Relaxed structures from a DFT study of Nb on Cu's site at the 1/2⟨110⟩ edge dislocation in Cu (Fm-3m)

They can include metastable forms and reference structures, such as a clean host or a free molecule. Learned potentials proposed many of the starting structures, and made any amorphous part.

The defect in the dipole's cell (Cu743Nb), relaxed in PBEsol with the first 504 atoms held:
744
Lattice="39.2928 0 0 0.0652 24.6673 2.1821 0 0 8.7284" pbc="T T T"
Cu 5.089 1.185 0.643
Cu 7.713 1.241 0.63
Cu 12.999 1.242 0.629
Cu 15.63 1.194 0.639
Cu 10.354 1.254 0.627
Cu 18.799 7.198 0.646
Cu 26.096 0.787 0.714
Cu 28.706 0.751 0.716
Cu 23.487 0.863 0.704
Cu 20.872 0.974 0.684
Cu 2.47 1.083 0.664
Cu 18.251 1.096 0.66
Cu 4.413 7.314 0.707
Cu 16.393 7.328 0.745
Cu 6.801 7.376 0.841
Cu 14.007 7.36 0.882
Cu 9.194 7.347 0.952
Cu 11.606 7.337 0.968
Cu 11.69 3.262 1.247
Cu 1.09 3.043 1.344
Cu 19.637 3.057 1.338
Cu 3.714 3.163 1.313
Cu 6.355 3.248 1.277
Cu 14.358 3.248 1.267
Cu 17.007 3.177 1.303
Cu 9.016 3.266 1.251
Cu 25.071 9.005 1.345
Cu 27.552 8.967 1.328
Cu 27.433 2.8 1.384
Cu 30.016 2.782 1.385
Cu 32.599 2.797 1.386
Cu 35.184 2.846 1.381
Cu 22.25 2.94 1.364
Cu 24.846 2.852 1.379
Cu 37.776 2.931 1.367
Cu 22.6 9.085 1.366
Cu 20.147 9.207 1.397
Cu 3.089 9.328 1.43
Cu 17.708 9.346 1.448
Cu 22.742 15.31 1.433
Cu 5.526 9.432 1.498
Cu 15.269 9.433 1.52
Cu 20.303 15.45 1.482
Cu 15.375 15.643 1.532
Cu 17.848 15.568 1.511
Cu 7.921 15.679 1.546
Cu 12.893 15.679 1.548
Cu 10.399 9.442 1.607
Cu 12.832 9.444 1.587
Cu 7.966 9.455 1.571
Cu 10.407 15.689 1.554
Cu 10.356 5.27 1.825
Cu 13.034 5.269 1.841
Cu 4.961 5.233 1.935
Cu 15.742 5.24 1.909
Cu 7.671 5.276 1.856
Cu 21.044 5.02 2.031
Cu 38.989 5.01 2.039
Cu 2.3 5.124 2.001
Cu 18.425 5.138 1.986
Cu 28.745 4.833 2.072
Cu 31.298 4.831 2.073
Cu 23.625 4.925 2.056
Cu 26.189 4.862 2.068
Cu 33.853 4.858 2.071
Cu 36.414 4.918 2.061
Cu 23.883 11.112 2.106
Cu 26.346 11.054 2.075
Cu 21.429 11.22 2.137
Cu 24.061 17.325 2.143
Cu 18.982 11.357 2.171
Cu 4.266 11.46 2.203
Cu 6.72 11.522 2.248
Cu 16.533 11.468 2.212
Cu 21.652 17.459 2.234
Cu 24.803 23.457 2.235
Cu 22.181 23.559 2.213
Cu 19.561 23.681 2.189
Cu 3.9 23.779 2.171
Cu 16.947 23.789 2.17
Cu 6.506 23.856 2.16
Cu 9.114 23.892 2.158
Cu 11.727 23.894 2.159
Cu 14.338 23.862 2.16
Cu 9.175 11.532 2.286
Cu 11.625 11.528 2.291
Cu 14.078 11.518 2.26
Cu 19.193 17.585 2.266
Cu 6.636 17.729 2.274
Cu 14.188 17.732 2.275
Cu 16.699 17.677 2.273
Cu 9.154 17.755 2.276
Cu 11.671 17.755 2.277
Cu 3.779 1.138 2.835
Cu 6.399 1.22 2.817
Cu 14.316 1.224 2.814
Cu 16.941 1.15 2.831
Cu 9.031 1.251 2.81
Cu 11.678 1.251 2.809
Cu 24.998 6.94 2.784
Cu 27.512 6.899 2.781
Cu 30.03 6.886 2.78
Cu 32.547 6.896 2.782
Cu 35.064 6.934 2.784
Cu 22.495 7.017 2.787
Cu 37.572 7.008 2.784
Cu 0.765 7.115 2.794
Cu 20.02 7.13 2.805
Cu 3.209 7.248 2.841
Cu 25.143 13.148 2.826
Cu 24.791 0.82 2.893
Cu 27.4 0.765 2.898
Cu 22.18 0.915 2.877
Cu 1.16 1.023 2.858
Cu 19.562 1.036 2.854
Cu 17.591 7.269 2.869
Cu 22.69 13.235 2.871
Cu 20.244 13.369 2.907
Cu 17.794 13.494 2.938
Cu 5.608 7.36 2.953
Cu 15.2 7.36 2.996
Cu 5.47 13.57 2.965
Cu 7.936 13.607 2.993
Cu 10.403 13.612 3.007
Cu 12.869 13.604 2.997
Cu 15.334 13.572 2.97
Cu 20.692 19.578 3.042
Cu 18.099 19.684 3.009
Cu 7.864 19.8 2.985
Cu 10.417 19.815 2.985
Cu 12.971 19.803 2.987
Cu 15.529 19.76 2.993
Cu 12.81 7.347 3.118
Cu 7.995 7.365 3.088
Cu 23.334 19.458 3.099
Cu 10.399 7.336 3.155
Cu 7.683 3.263 3.444
Cu 10.353 3.264 3.428
Cu 13.026 3.259 3.437
Cu 20.946 2.996 3.534
Cu 39.077 2.984 3.539
Cu 2.4 3.104 3.512
Cu 18.324 3.12 3.504
Cu 5.032 3.214 3.477
Cu 15.685 3.222 3.467
Cu 23.833 9.04 3.537
Cu 26.311 8.982 3.518
Cu 28.795 8.958 3.506
Cu 26.14 2.821 3.565
Cu 28.725 2.787 3.567
Cu 31.308 2.786 3.568
Cu 33.891 2.817 3.567
Cu 23.549 2.892 3.555
Cu 36.479 2.884 3.558
Cu 21.371 9.142 3.562
Cu 1.87 9.259 3.587
Cu 18.926 9.278 3.602
Cu 4.307 9.389 3.643
Cu 23.96 15.253 3.582
Cu 21.523 15.38 3.643
Cu 14.05 9.445 3.74
Cu 16.489 9.4 3.664
Cu 6.747 9.452 3.719
Cu 19.077 15.513 3.68
Cu 16.613 15.611 3.704
Cu 6.678 15.664 3.721
Cu 9.164 15.687 3.733
Cu 11.65 15.686 3.735
Cu 14.135 15.665 3.723
Cu 22.108 21.536 3.732
Cu 19.487 21.659 3.703
Cu 6.545 21.821 3.673
Cu 14.296 21.827 3.674
Cu 16.885 21.76 3.683
Cu 9.128 21.856 3.671
Cu 11.711 21.858 3.672
Cu 9.183 9.448 3.778
Cu 11.615 9.441 3.786
Cu 24.745 21.429 3.769
Cu 9.018 5.274 4.016
Cu 11.693 5.269 4.009
Cu 17.093 5.196 4.133
Cu 6.315 5.265 4.074
Cu 14.385 5.262 4.051
Cu 24.909 4.889 4.246
Cu 35.132 4.884 4.25
Cu 22.338 4.968 4.228
Cu 37.699 4.961 4.234
Cu 0.993 5.065 4.204
Cu 19.741 5.077 4.194
Cu 3.622 5.183 4.154
Cu 27.468 4.844 4.253
Cu 30.021 4.828 4.255
Cu 32.575 4.841 4.255
Cu 25.114 11.077 4.273
Cu 22.654 11.16 4.304
Cu 20.205 11.288 4.336
Cu 5.203 23.822 4.347
Cu 15.642 23.831 4.346
Cu 7.809 23.879 4.34
Cu 10.42 23.897 4.341
Cu 13.033 23.882 4.341
Cu 17.758 11.419 4.373
Cu 5.492 11.499 4.407
Cu 15.305 11.501 4.418
Cu 22.862 17.388 4.38
Cu 20.428 17.526 4.438
Cu 26.115 23.425 4.424
Cu 23.492 23.503 4.407
Cu 20.87 23.62 4.383
Cu 18.253 23.739 4.361
Cu 7.948 11.531 4.452
Cu 10.4 11.53 4.475
Cu 12.851 11.526 4.461
Cu 17.949 17.636 4.453
Cu 7.895 17.745 4.457
Cu 12.93 17.747 4.459
Cu 15.445 17.709 4.456
Cu 10.413 17.758 4.459
Cu 20.872 0.974 5.048
Cu 2.47 1.083 5.029
Cu 18.251 1.096 5.024
Cu 5.089 1.185 5.007
Cu 7.713 1.241 4.994
Cu 12.999 1.242 4.993
Cu 15.63 1.194 5.003
Cu 10.354 1.254 4.991
Cu 26.254 6.915 4.964
Cu 28.771 6.889 4.962
Cu 31.288 6.888 4.963
Cu 33.806 6.911 4.966
Cu 23.744 6.974 4.967
Cu 36.32 6.966 4.966
Cu 21.253 7.069 4.975
Cu 38.819 7.058 4.969
Cu 1.993 7.179 4.992
Cu 18.799 7.198 5.011
Cu 23.916 13.183 5.031
Cu 26.096 0.787 5.079
Cu 28.706 0.751 5.08
Cu 23.487 0.863 5.068
Cu 4.413 7.314 5.071
Cu 16.393 7.328 5.109
Cu 21.467 13.3 5.072
Cu 19.02 13.436 5.105
Cu 16.565 13.54 5.136
Cu 6.801 7.376 5.206
Cu 14.007 7.36 5.246
Cu 6.703 13.594 5.162
Cu 9.17 13.612 5.185
Cu 11.636 13.61 5.187
Cu 14.101 13.593 5.167
Cu 22.005 19.517 5.248
Cu 19.391 19.634 5.205
Cu 16.812 19.727 5.182
Cu 6.586 19.781 5.169
Cu 9.141 19.811 5.166
Cu 11.694 19.812 5.167
Cu 14.249 19.785 5.171
Cu 9.194 7.347 5.316
Cu 11.606 7.337 5.332
Cu 24.681 19.411 5.322
Cu 6.355 3.248 5.641
Cu 14.358 3.248 5.632
Cu 9.016 3.266 5.615
Cu 11.69 3.262 5.612
Cu 27.433 2.8 5.749
Cu 35.184 2.846 5.746
Cu 22.25 2.94 5.728
Cu 24.846 2.852 5.743
Cu 37.776 2.931 5.731
Cu 1.09 3.043 5.708
Cu 19.637 3.057 5.702
Cu 3.714 3.163 5.677
Cu 17.007 3.177 5.668
Cu 25.071 9.005 5.709
Cu 27.552 8.967 5.693
Cu 22.6 9.085 5.73
Cu 30.016 2.782 5.75
Cu 32.599 2.797 5.75
Cu 20.147 9.207 5.761
Cu 3.089 9.328 5.794
Cu 17.708 9.346 5.812
Cu 22.742 15.31 5.798
Cu 20.303 15.45 5.846
Cu 5.526 9.432 5.862
Cu 15.269 9.433 5.884
Cu 7.966 9.455 5.936
Cu 15.375 15.643 5.896
Cu 17.848 15.568 5.875
Cu 7.921 15.679 5.91
Cu 10.407 15.689 5.918
Cu 12.893 15.679 5.912
Cu 23.424 21.477 5.933
Cu 20.795 21.598 5.898
Cu 18.184 21.713 5.874
Cu 5.251 21.791 5.859
Cu 7.837 21.843 5.854
Cu 13.003 21.847 5.855
Cu 15.589 21.798 5.86
Cu 10.42 21.861 5.854
Cu 10.399 9.442 5.971
Cu 12.832 9.444 5.951
Cu 7.671 5.276 6.22
Cu 10.356 5.27 6.189
Cu 13.034 5.268 6.205
Cu 18.425 5.138 6.35
Cu 4.961 5.233 6.299
Cu 15.742 5.24 6.273
Cu 28.745 4.833 6.436
Cu 31.298 4.831 6.437
Cu 23.625 4.925 6.421
Cu 26.189 4.862 6.432
Cu 33.853 4.858 6.435
Cu 36.414 4.918 6.425
Cu 21.044 5.02 6.395
Cu 38.989 5.01 6.403
Cu 2.3 5.124 6.365
Cu 26.346 11.054 6.439
Cu 23.883 11.112 6.471
Cu 21.429 11.22 6.501
Cu 18.982 11.357 6.535
Cu 24.061 17.325 6.507
Cu 3.9 23.779 6.536
Cu 16.947 23.789 6.534
Cu 6.506 23.856 6.524
Cu 9.114 23.892 6.523
Cu 11.727 23.894 6.523
Cu 14.338 23.862 6.525
Cu 4.266 11.46 6.567
Cu 6.72 11.522 6.612
Cu 9.175 11.532 6.65
Cu 14.078 11.518 6.624
Cu 16.533 11.468 6.577
Cu 21.652 17.459 6.599
Cu 19.193 17.585 6.631
Cu 6.636 17.729 6.638
Cu 14.188 17.732 6.639
Cu 16.699 17.677 6.637
Cu 9.154 17.755 6.641
Cu 11.671 17.755 6.642
Cu 24.803 23.457 6.599
Cu 22.181 23.559 6.577
Cu 19.561 23.681 6.553
Cu 11.625 11.528 6.655
Cu 24.998 6.94 7.148
Cu 27.512 6.899 7.145
Cu 30.03 6.886 7.144
Cu 32.547 6.896 7.146
Cu 35.064 6.934 7.148
Cu 37.572 7.008 7.148
Cu 22.18 0.915 7.241
Cu 1.16 1.023 7.222
Cu 19.562 1.036 7.218
Cu 3.779 1.138 7.199
Cu 6.399 1.22 7.181
Cu 14.316 1.224 7.178
Cu 16.941 1.15 7.195
Cu 9.031 1.251 7.173
Cu 11.678 1.251 7.173
Cu 22.495 7.017 7.151
Cu 0.765 7.115 7.157
Cu 20.02 7.13 7.168
Cu 3.209 7.248 7.204
Cu 17.591 7.269 7.233
Cu 25.143 13.148 7.19
Cu 22.69 13.235 7.235
Cu 24.791 0.82 7.256
Cu 27.4 0.765 7.262
Cu 5.608 7.36 7.316
Cu 20.244 13.369 7.271
Cu 17.794 13.494 7.303
Cu 5.47 13.57 7.33
Cu 15.334 13.572 7.334
Cu 7.864 19.8 7.349
Cu 10.417 19.815 7.349
Cu 15.2 7.36 7.36
Cu 7.936 13.607 7.357
Cu 10.403 13.612 7.371
Cu 12.869 13.604 7.362
Cu 20.692 19.578 7.406
Cu 18.099 19.684 7.374
Cu 12.971 19.803 7.351
Cu 15.529 19.76 7.357
Cu 10.399 7.336 7.519
Cu 12.809 7.347 7.482
Cu 7.995 7.365 7.452
Cu 23.334 19.458 7.463
Cu 5.032 3.214 7.841
Cu 15.685 3.222 7.83
Cu 7.683 3.263 7.808
Cu 10.353 3.264 7.792
Cu 13.026 3.259 7.801
Cu 26.14 2.821 7.929
Cu 28.725 2.787 7.931
Cu 31.308 2.786 7.932
Cu 33.891 2.817 7.931
Cu 23.549 2.892 7.919
Cu 36.479 2.884 7.921
Cu 20.946 2.996 7.898
Cu 39.077 2.984 7.902
Cu 2.4 3.104 7.875
Cu 18.324 3.12 7.868
Cu 23.833 9.04 7.901
Cu 26.311 8.982 7.882
Cu 28.795 8.958 7.869
Cu 21.371 9.142 7.926
Cu 23.96 15.253 7.947
Cu 1.87 9.259 7.951
Cu 18.926 9.278 7.965
Cu 4.307 9.389 8.007
Cu 16.489 9.4 8.028
Cu 21.523 15.379 8.007
Cu 19.077 15.513 8.045
Cu 6.545 21.821 8.037
Cu 14.296 21.827 8.038
Cu 16.885 21.76 8.048
Cu 9.128 21.856 8.036
Cu 11.711 21.858 8.036
Cu 9.183 9.448 8.142
Cu 14.05 9.445 8.104
Cu 6.747 9.452 8.083
Cu 16.613 15.611 8.069
Cu 6.678 15.664 8.086
Cu 9.164 15.687 8.098
Cu 11.65 15.686 8.099
Cu 14.135 15.665 8.088
Cu 24.745 21.429 8.134
Cu 22.108 21.536 8.097
Cu 19.487 21.659 8.067
Cu 11.615 9.441 8.15
Cu 6.315 5.265 8.438
Cu 9.018 5.274 8.38
Cu 11.693 5.269 8.373
Cu 14.385 5.262 8.414
Cu 3.622 5.183 8.518
Cu 17.093 5.196 8.497
Cu 27.468 4.844 8.616
Cu 30.021 4.828 8.618
Cu 32.575 4.841 8.619
Cu 24.909 4.889 8.609
Cu 35.132 4.884 8.613
Cu 22.338 4.968 8.592
Cu 37.699 4.961 8.597
Cu 0.993 5.065 8.568
Cu 19.741 5.077 8.558
Cu 25.114 11.077 8.637
Cu 22.654 11.16 8.668
Cu 20.205 11.288 8.699
Cu 17.758 11.419 8.737
Cu 22.862 17.388 8.744
Cu 20.87 23.62 8.748
Cu 18.253 23.739 8.725
Cu 5.203 23.822 8.711
Cu 15.642 23.831 8.711
Cu 7.809 23.879 8.705
Cu 10.42 23.897 8.706
Cu 13.033 23.882 8.706
Cu 5.492 11.499 8.771
Cu 7.948 11.531 8.816
Cu 10.4 11.53 8.839
Cu 12.851 11.526 8.825
Cu 15.305 11.501 8.782
Cu 20.428 17.526 8.803
Cu 17.949 17.636 8.818
Cu 7.895 17.745 8.822
Cu 12.93 17.747 8.823
Cu 15.445 17.709 8.821
Cu 10.413 17.758 8.824
Cu 26.115 23.425 8.789
Cu 23.492 23.503 8.771
Cu 26.254 6.915 9.328
Cu 28.771 6.889 9.326
Cu 31.288 6.888 9.327
Cu 33.806 6.911 9.329
Cu 23.744 6.974 9.331
Cu 36.32 6.966 9.33
Cu 21.253 7.069 9.338
Cu 38.819 7.058 9.332
Cu 1.993 7.179 9.356
Cu 23.916 13.183 9.396
Cu 21.467 13.3 9.436
Cu 19.02 13.436 9.47
Cu 16.565 13.54 9.501
Cu 6.703 13.594 9.527
Cu 9.17 13.612 9.549
Cu 14.101 13.593 9.532
Cu 16.812 19.727 9.546
Cu 6.586 19.781 9.534
Cu 9.141 19.811 9.531
Cu 11.694 19.812 9.532
Cu 14.249 19.785 9.536
Cu 11.636 13.61 9.552
Cu 22.005 19.517 9.613
Cu 19.391 19.634 9.57
Cu 24.681 19.411 9.687
Cu 18.184 21.713 10.239
Cu 5.251 21.791 10.224
Cu 7.837 21.843 10.218
Cu 13.003 21.847 10.22
Cu 15.589 21.798 10.224
Cu 10.42 21.861 10.219
Cu 23.424 21.477 10.297
Cu 20.795 21.598 10.263
Cu 31.316 0.752 0.715
Cu 33.925 0.791 0.708
Cu 36.533 0.861 0.702
Cu 39.154 0.973 0.691
Cu 30.037 8.952 1.323
Cu 32.525 8.959 1.331
Cu 35.009 8.993 1.346
Cu 37.483 9.074 1.361
Cu 0.649 9.19 1.386
Cu 25.176 15.214 1.363
Cu 34.926 15.176 1.407
Cu 37.358 15.311 1.445
Cu 0.512 15.437 1.486
Cu 2.97 15.557 1.512
Cu 5.44 15.639 1.531
Cu 28.828 17.305 1.918
Cu 31.229 17.293 1.927
Cu 26.438 17.284 2.002
Cu 28.812 11.033 2.054
Cu 31.276 11.026 2.057
Cu 33.744 11.041 2.082
Cu 36.209 11.097 2.109
Cu 38.664 11.206 2.134
Cu 33.608 17.237 2.129
Cu 1.818 11.341 2.165
Cu 36.053 17.357 2.202
Cu 38.483 17.455 2.233
Cu 27.432 23.404 2.246
Cu 30.076 23.387 2.247
Cu 32.708 23.407 2.241
Cu 35.343 23.464 2.229
Cu 37.987 23.578 2.225
Cu 1.294 23.672 2.195
Cu 1.641 17.575 2.275
Cu 4.131 17.67 2.273
Cu 27.596 13.118 2.781
Cu 30.048 13.112 2.767
Cu 32.5 13.106 2.791
Cu 30.011 0.749 2.898
Cu 32.623 0.766 2.898
Cu 35.231 0.818 2.891
Cu 37.84 0.909 2.878
Cu 34.956 13.118 2.851
Cu 37.405 13.229 2.875
Cu 0.559 13.357 2.906
Cu 3.011 13.482 2.936
Cu 0.162 19.572 3.047
Cu 2.744 19.676 3.013
Cu 5.309 19.755 2.992
Cu 36.838 19.478 3.119
Cu 26.04 19.385 3.183
Cu 28.741 19.376 3.226
Cu 31.424 19.366 3.21
Cu 34.124 19.383 3.167
Cu 31.281 8.954 3.508
Cu 33.767 8.973 3.519
Cu 36.248 9.028 3.534
Cu 26.396 15.2 3.506
Cu 28.829 15.2 3.456
Cu 31.261 15.192 3.466
Cu 33.698 15.172 3.545
Cu 38.715 9.127 3.554
Cu 36.142 15.248 3.605
Cu 38.585 15.369 3.649
Cu 1.74 15.501 3.681
Cu 4.202 15.604 3.704
Cu 38.053 21.539 3.746
Cu 1.366 21.651 3.711
Cu 3.96 21.752 3.685
Cu 27.405 21.386 3.799
Cu 30.081 21.378 3.806
Cu 32.744 21.385 3.785
Cu 35.405 21.433 3.756
Cu 27.63 17.296 4.127
Cu 30.034 17.307 4.089
Cu 27.577 11.039 4.244
Cu 30.044 11.031 4.234
Cu 32.511 11.031 4.25
Cu 32.415 17.27 4.19
Cu 34.977 11.056 4.282
Cu 37.437 11.148 4.302
Cu 0.596 11.272 4.329
Cu 25.249 17.288 4.255
Cu 34.839 17.276 4.294
Cu 3.042 11.404 4.364
Cu 37.278 17.381 4.375
Cu 0.405 17.516 4.442
Cu 28.754 23.393 4.429
Cu 31.398 23.396 4.428
Cu 34.032 23.439 4.407
Cu 36.657 23.504 4.402
Cu 39.281 23.613 4.392
Cu 2.599 23.729 4.366
Cu 2.883 17.626 4.454
Cu 5.382 17.704 4.456
Cu 28.819 13.113 4.949
Cu 26.369 13.127 4.984
Cu 31.271 13.108 4.958
Cu 33.726 13.114 5.002
Cu 36.181 13.174 5.041
Cu 31.317 0.751 5.081
Cu 33.928 0.79 5.076
Cu 36.536 0.86 5.066
Cu 39.146 0.963 5.051
Cu 38.635 13.281 5.073
Cu 1.788 13.421 5.102
Cu 4.241 13.531 5.133
Cu 1.451 19.624 5.212
Cu 4.027 19.718 5.182
Cu 35.468 19.413 5.31
Cu 38.136 19.507 5.261
Cu 27.393 19.377 5.393
Cu 30.075 19.376 5.411
Cu 32.75 19.388 5.361
Cu 30.037 15.195 5.634
Cu 30.035 8.949 5.684
Cu 32.525 8.957 5.694
Cu 35.009 8.99 5.711
Cu 37.483 9.072 5.725
Cu 0.65 9.186 5.748
Cu 25.176 15.215 5.725
Cu 27.61 15.197 5.656
Cu 32.472 15.184 5.679
Cu 34.919 15.206 5.756
Cu 37.374 15.287 5.802
Cu 0.52 15.433 5.848
Cu 2.972 15.556 5.876
Cu 5.441 15.639 5.894
Cu 34.074 21.438 5.928
Cu 36.721 21.474 5.93
Cu 0.056 21.586 5.908
Cu 2.662 21.703 5.879
Cu 26.07 21.399 5.968
Cu 28.74 21.383 5.989
Cu 31.412 21.387 5.986
Cu 28.825 17.307 6.27
Cu 31.219 17.291 6.307
Cu 28.81 11.031 6.417
Cu 31.272 11.015 6.418
Cu 33.744 11.037 6.444
Cu 26.438 17.283 6.366
Cu 33.624 17.295 6.375
Cu 36.21 11.096 6.47
Cu 38.67 11.193 6.495
Cu 1.819 11.339 6.528
Cu 36.08 17.302 6.465
Cu 38.486 17.442 6.606
Cu 1.643 17.573 6.628
Cu 4.13 17.669 6.638
Cu 27.431 23.404 6.609
Cu 30.073 23.393 6.613
Cu 32.717 23.412 6.606
Cu 35.348 23.463 6.592
Cu 37.966 23.552 6.577
Cu 1.291 23.669 6.559
Cu 27.594 13.117 7.145
Cu 30.041 13.102 7.13
Cu 37.842 0.911 7.243
Cu 32.489 13.08 7.151
Cu 34.956 13.119 7.2
Cu 37.417 13.201 7.235
Cu 30.01 0.748 7.263
Cu 32.622 0.766 7.261
Cu 35.231 0.82 7.255
Cu 0.565 13.349 7.27
Cu 3.012 13.482 7.3
Cu 0.148 19.563 7.413
Cu 2.745 19.673 7.376
Cu 5.309 19.754 7.357
Cu 26.041 19.384 7.547
Cu 36.777 19.437 7.478
Cu 34.098 19.485 7.468
Cu 28.736 19.376 7.593
Cu 31.416 19.375 7.584
Cu 28.82 15.196 7.823
Cu 31.244 15.169 7.824
Cu 31.281 8.952 7.872
Cu 33.767 8.971 7.883
Cu 36.248 9.028 7.898
Cu 38.715 9.126 7.919
Cu 33.682 15.149 7.877
Cu 26.394 15.2 7.869
Cu 36.158 15.214 7.955
Cu 38.595 15.354 8.009
Cu 1.743 15.498 8.047
Cu 3.958 21.751 8.05
Cu 4.203 15.603 8.068
Cu 35.409 21.461 8.131
Cu 38.035 21.528 8.094
Cu 1.36 21.647 8.071
Cu 27.401 21.387 8.163
Cu 30.075 21.38 8.174
Cu 32.733 21.407 8.16
Cu 32.348 17.247 8.507
Cu 27.607 17.298 8.494
Cu 29.979 17.301 8.456
Cu 27.578 11.04 8.609
Cu 30.043 11.026 8.599
Cu 32.51 11.027 8.614
Cu 34.978 11.058 8.642
Cu 25.238 17.287 8.622
Cu 37.438 11.144 8.667
Cu 0.595 11.271 8.695
Cu 3.041 11.405 8.729
Nb 34.822 17.357 8.664
Cu 39.277 23.611 8.75
Cu 2.596 23.727 8.728
Cu 37.332 17.369 8.756
Cu 0.45 17.511 8.805
Cu 2.9 17.626 8.819
Cu 5.391 17.704 8.82
Cu 28.751 23.394 8.794
Cu 31.391 23.398 8.796
Cu 34.031 23.437 8.783
Cu 36.664 23.512 8.77
Cu 26.369 13.127 9.348
Cu 28.821 13.112 9.318
Cu 31.272 13.104 9.322
Cu 33.727 13.104 9.362
Cu 36.183 13.162 9.407
Cu 38.629 13.288 9.438
Cu 1.785 13.421 9.47
Cu 4.239 13.532 9.496
Cu 4.027 19.719 9.548
Cu 38.14 19.52 9.619
Cu 1.453 19.625 9.572
Cu 32.822 19.336 9.716
Cu 35.522 19.531 9.734
Cu 27.391 19.379 9.762
Cu 30.078 19.37 9.773
Cu 27.61 15.197 10.022
Cu 30.045 15.197 10
Cu 32.484 15.184 10.034
Cu 2.662 21.704 10.242
Cu 26.07 21.4 10.333
Cu 31.421 21.363 10.343
Cu 34.059 21.421 10.328
Cu 36.766 21.536 10.317
Cu 0.061 21.594 10.268
Cu 28.739 21.381 10.353
